Relaxed point defects in HgZnSeS (R3m)

Each is one defect in a periodic cell, named by the atoms that it adds and removes. Nearby atoms may have rearranged, and its site needn't be the most stable one. Unless it was free, the lattice is the bulk crystal's, which may come from another functional.

One Hg vacancy (Hg23S24Se24Zn24, charge -2), relaxed in r2SCAN+rVV10:
95
Lattice="4.0687 -11.7452 -6.6719 8.1373 -9.3962 6.6719 -10.1717 -10.5707 0" pbc="T T T"
S -6.107 -20.324 -5.755
S -2.037 -19.962 -5.708
S 0.067 -16.4 -5.716
S 2.34 -12.735 -5.745
Zn -4.076 -23.484 -3.496
Zn -6.096 -19.988 -3.504
Zn 2.048 -12.912 -3.5
Zn -0.003 -23.502 -3.411
Zn -2.043 -19.975 -3.411
Zn 2.036 -19.97 -3.398
Zn -4.08 -16.454 -3.413
Zn 0 -16.437 -3.415
Zn 4.071 -16.438 -3.408
Zn -2.028 -12.93 -3.417
Zn 0.003 -9.403 -3.41
Se -2.053 -24.663 -2.654
Se -6.11 -17.646 -2.655
Se 0.024 -14.084 -2.653
Se -4.066 -21.144 -2.618
Se 0.003 -21.147 -2.625
Se 4.074 -21.145 -2.62
Se -2.029 -17.616 -2.634
Se 2.033 -17.619 -2.621
Se 6.101 -17.622 -2.621
Se -4.065 -14.103 -2.64
Se 4.068 -14.095 -2.622
Se -2.039 -10.58 -2.633
Se 2.034 -10.573 -2.627
Se -0.007 -7.053 -2.624
Hg -2.026 -24.671 -0.014
Hg 2.033 -24.683 0.019
Hg 6.11 -24.678 0.028
Hg -4.059 -21.126 0.009
Hg -0.014 -21.141 0.021
Hg 4.109 -21.147 0.024
Hg -6.104 -17.596 -0.012
Hg -2.045 -17.625 0.013
Hg 2.015 -17.621 0.021
Hg 6.143 -17.624 0.017
Hg -4.093 -14.086 0.012
Hg 0.003 -14.082 -0.015
Hg 4.069 -14.081 -0.011
Hg -2.076 -10.565 0.004
Hg 2.041 -10.559 -0.015
Hg -4.09 -7.019 0.013
Hg 0.016 -6.992 0.009
Hg 0.182 -28.303 0.086
Hg 3.893 -28.33 0.087
Hg 8.358 -21.212 0.063
Hg -8.158 -13.867 0.083
Hg -6.32 -10.636 0.083
Hg -1.995 -3.283 0.064
S -8.447 -11.562 0.927
S -0.007 -25.887 0.964
S 4.073 -25.9 0.954
S -2.04 -22.326 0.998
S 2.046 -22.322 0.981
S 6.172 -22.302 0.953
S -4.081 -18.783 1.002
S -0.017 -18.798 1.011
S 4.067 -18.787 0.986
S 8.156 -18.803 0.966
S -2.041 -15.258 0.974
S 2.027 -15.261 0.989
S 6.098 -15.259 0.986
S -6.155 -15.244 0.966
S -4.135 -11.719 0.956
S -0.013 -11.733 0.973
S 4.067 -11.738 0.99
S -2.029 -8.209 0.97
S 2.038 -8.22 0.99
S -0.002 -4.667 0.968
Zn -0.01 -25.82 3.279
Zn 2.004 -22.316 3.299
Zn -2.031 -22.179 3.322
Zn -3.943 -18.866 3.324
Zn -0.133 -18.877 3.337
Zn 4.029 -18.818 3.3
Zn -6.079 -15.291 3.282
Zn -2.044 -15.317 3.291
Zn 1.995 -15.291 3.306
Zn 6.096 -15.243 3.301
Zn 0.001 -11.755 3.282
Zn 4.094 -11.74 3.306
Zn 2.07 -8.238 3.303
Se 4.061 -16.45 4.047
Se -2.039 -12.933 4.039
Se -0.02 -23.487 4.079
Se 2.003 -19.974 4.08
Se -4.071 -16.473 4.079
Se -0.015 -16.479 4.081
Se 2.038 -12.925 4.052
Se 6.123 -12.907 4.078
Se 4.095 -9.398 4.078
Se -2.044 -19.977 4.305

One Zn vacancy (Hg24S24Se24Zn23, charge -2), relaxed in r2SCAN+rVV10:
95
Lattice="4.0687 -11.7452 -6.6719 8.1373 -9.3962 6.6719 -10.1717 -10.5707 0" pbc="T T T"
S -2.031 -19.931 -5.733
S -0.001 -16.356 -5.741
S 1.971 -12.938 -5.717
Zn 0.015 -16.433 -3.455
Zn -4.07 -23.486 -3.431
Zn 0 -23.494 -3.427
Zn -6.096 -19.977 -3.432
Zn -2.029 -19.967 -3.43
Zn 2.066 -19.982 -3.43
Zn -4.067 -16.448 -3.427
Zn 4.066 -16.439 -3.409
Zn -1.992 -12.922 -3.448
Zn 2.046 -12.918 -3.422
Zn 0.003 -9.412 -3.411
Se 4.096 -21.154 -2.678
Se 0.016 -21.139 -2.659
Se -2.016 -17.613 -2.662
Se 2.036 -17.624 -2.658
Se 6.104 -17.618 -2.655
Se -4.04 -14.091 -2.658
Se -2.04 -10.575 -2.658
Se 0.002 -7.058 -2.661
Se -2.034 -24.657 -2.643
Se -4.059 -21.141 -2.639
Se -6.091 -17.624 -2.645
Se 0.021 -14.097 -2.622
Se 4.077 -14.089 -2.631
Se 2.047 -10.575 -2.633
Hg 6.111 -24.638 -0.239
Hg 8.141 -21.124 -0.232
Hg -2.03 -3.492 -0.228
Hg 4.16 -21.188 -0.058
Hg -4.085 -6.922 -0.059
Hg 4.046 -28.143 -0.022
Hg 2.053 -24.669 -0.017
Hg -0.009 -21.15 -0.02
Hg -2.041 -17.619 -0.021
Hg 2.068 -17.592 -0.025
Hg 6.121 -17.614 -0.016
Hg 10.137 -17.622 -0.02
Hg -4.07 -14.095 -0.016
Hg 0.06 -14.05 0.028
Hg 8.078 -14.066 0.019
Hg 4.065 -13.882 0.002
Hg 2.205 -10.657 0.003
Hg 5.925 -10.661 0.002
Hg -6.135 -10.54 -0.019
Hg -2.016 -10.538 -0.021
Hg 4.044 -7.103 0.024
Hg -0.008 -7.01 -0.022
Hg 2.001 -3.524 -0.016
S 2.029 -29.37 0.939
S -0.01 -25.828 0.941
S 4.114 -25.801 0.946
S -2.053 -22.278 0.94
S 2.061 -22.301 0.938
S 6.169 -22.34 0.935
S -4.053 -18.815 0.936
S 0.019 -18.782 0.942
S 4.08 -18.821 0.938
S -6.112 -15.275 0.944
S -2.014 -15.257 0.944
S 6.058 -15.27 0.941
S -8.175 -11.723 0.937
S -4.077 -11.728 0.939
S -2.071 -8.184 0.937
S 1.991 -8.243 0.947
S 8.136 -18.836 0.959
S 2.08 -15.263 0.952
S 0.012 -11.695 0.95
S -0.048 -4.662 0.959
S 4.065 -11.734 1.232
Zn 0.001 -25.851 3.248
Zn 2.052 -22.324 3.244
Zn 4.058 -18.768 3.244
Zn -0.018 -18.794 3.251
Zn -6.106 -15.262 3.254
Zn -2.04 -15.267 3.251
Zn 2.007 -15.187 3.276
Zn 6.129 -15.191 3.262
Zn 0.052 -11.806 3.272
Zn 8.094 -11.809 3.265
Zn 6.023 -8.252 3.256
Zn 2.124 -8.243 3.27
Se 2.134 -12.857 3.891
Se 6.014 -12.861 3.9
Se 4.073 -9.525 3.899
Se 0.02 -23.497 4.013
Se -2.05 -19.981 3.992
Se 2.034 -19.966 4.014
Se -4.071 -16.447 4.011
Se -0.003 -16.443 4.014
Se 4.07 -16.42 3.99
Se -2.036 -12.92 4.015
Hg 8.025 -9.423 6.619
